Relaxed crystal structures

CsRb(BH4)2 (R-3m), relaxed in r2SCAN:
{"group": "R-3m", "cell": {"a": 5.062, "c": 24.551}, "sites": [["Cs", "3a", 0, 0, 0], ["Rb", "3b", 0, 0, 0.5], ["B", "6c", 0, 0, 0.2454], ["H", "6c", 0, 0, 0.2954], ["H", "18h", 0.1319, 0.8681, 0.7711]]}

TlBH4 (P42/nmc), relaxed in r2SCAN:
{"group": "P4_2/nmc", "origin": 1, "cell": {"a": 4.799, "c": 6.752}, "sites": [["Tl", "2a", 0, 0, 0], ["B", "2b", 0, 0, 0.5], ["H", "8g", 0, 0.209, 0.3948]]}

Ba(BH4)2 (Fm-3m), relaxed in r2SCAN:
{"group": "Fm-3m", "cell": {"a": 7.473}, "sites": [["Ba", "4a", 0, 0, 0], ["B", "8c", 0.25, 0.25, 0.25], ["H", "32f", 0.3439, 0.3439, 0.3439]]}

Sr(BH4)2 (R-3), relaxed in r2SCAN:
{"group": "R-3", "cell": {"a": 4.534, "c": 18.92}, "sites": [["Sr", "3a", 0, 0, 0], ["B", "6c", 0, 0, 0.2576], ["H", "6c", 0, 0, 0.323], ["H", "18f", 0.2451, 0.2612, 0.2365]]}

Ba(BH4)2 (R-3), relaxed in r2SCAN:
{"group": "R-3", "cell": {"a": 5.371, "c": 12.625}, "sites": [["Ba", "3a", 0, 0, 0], ["B", "6c", 0, 0, 0.2509], ["H", "6c", 0, 0, 0.3471], ["H", "18f", 0.1535, 0.2432, 0.2183]]}

KSiBH6 (R3m), relaxed in r2SCAN:
{"group": "R3m", "cell": {"a": 6.947, "c": 8.317}, "sites": [["K", "3a", 0, 0, 0], ["B", "3a", 0, 0, 0.6463], ["Si", "3a", 0, 0, 0.4067], ["H", "9b", 0.0958, 0.9042, 0.6949], ["H", "9b", 0.8895, 0.1105, 0.3226]]}

KBCH6 (R3m), relaxed in r2SCAN:
{"group": "R3m", "cell": {"a": 5.389, "c": 12.694}, "sites": [["K", "3a", 0, 0, 0], ["B", "3a", 0, 0, 0.766], ["C", "3a", 0, 0, 0.6378], ["H", "9b", 0.1222, 0.8778, 0.8032], ["H", "9b", 0.8929, 0.1071, 0.602]]}

CaB2H6 (R-3), relaxed in r2SCAN:
{"group": "R-3", "cell": {"a": 6.06, "c": 6.97}, "sites": [["Ca", "3b", 0, 0, 0.5], ["B", "6c", 0, 0, 0.1229], ["H", "18f", 0.1292, 0.2121, 0.1982]]}

MgB2H6 (R-3), relaxed in r2SCAN:
{"group": "R-3", "cell": {"a": 6.674, "c": 6.027}, "sites": [["Mg", "3b", 0, 0, 0.5], ["B", "6c", 0, 0, 0.1411], ["H", "18f", 0.1524, 0.1858, 0.2212]]}

SrB2H6 (R-3), relaxed in r2SCAN:
{"group": "R-3", "cell": {"a": 6.259, "c": 7.336}, "sites": [["Sr", "3b", 0, 0, 0.5], ["B", "6c", 0, 0, 0.1175], ["H", "18f", 0.1276, 0.2052, 0.1893]]}

LiBH3 (C2/m), relaxed in PBEsol:
{"group": "C2/m", "cell": {"a": 7.232, "b": 4.213, "c": 4.829, "beta": 107.1}, "sites": [["Li", "4i", 0.8027, 0, 0.2801], ["B", "4i", 0.0911, 0, 0.1659], ["H", "4i", 0.2602, 0, 0.1543], ["H", "8j", 0.078, 0.2344, 0.3156]]}

NaBH3 (C2/m), relaxed in PBEsol:
{"group": "C2/m", "cell": {"a": 8.021, "b": 4.738, "c": 5.336, "beta": 110.95}, "sites": [["Na", "4i", 0.7813, 0, 0.2691], ["B", "4i", 0.0788, 0, 0.1641], ["H", "4i", 0.2386, 0, 0.1828], ["H", "8j", 0.0623, 0.2084, 0.2964]]}

NaTl(BH4)2 (R-3m), relaxed in r2SCAN:
{"group": "R-3m", "cell": {"a": 4.489, "c": 22.786}, "sites": [["Tl", "3a", 0, 0, 0], ["Na", "3b", 0, 0, 0.5], ["B", "6c", 0, 0, 0.2401], ["H", "6c", 0, 0, 0.2942], ["H", "18h", 0.1485, 0.8515, 0.7772]]}

LiBH3 (Pa-3), relaxed in r2SCAN:
{"group": "Pa-3", "cell": {"a": 6.603}, "sites": [["Li", "8c", 0.283, 0.283, 0.283], ["B", "8c", 0.0763, 0.0763, 0.0763], ["H", "24d", 0.2587, 0.0582, 0.043]]}

LiBH3 (C2/c), relaxed in r2SCAN:
{"group": "C2/c", "cell": {"a": 7.382, "b": 4.204, "c": 11.322, "beta": 123.73}, "sites": [["Li", "8f", 0.7318, 0.1025, 0.1375], ["B", "8f", 0.0322, 0.0773, 0.0816], ["H", "8f", 0.9537, 0.3395, 0.0761], ["H", "8f", -0.025, 0.8999, 0.1409], ["H", "8f", 0.2311, 0.1077, 0.1657]]}
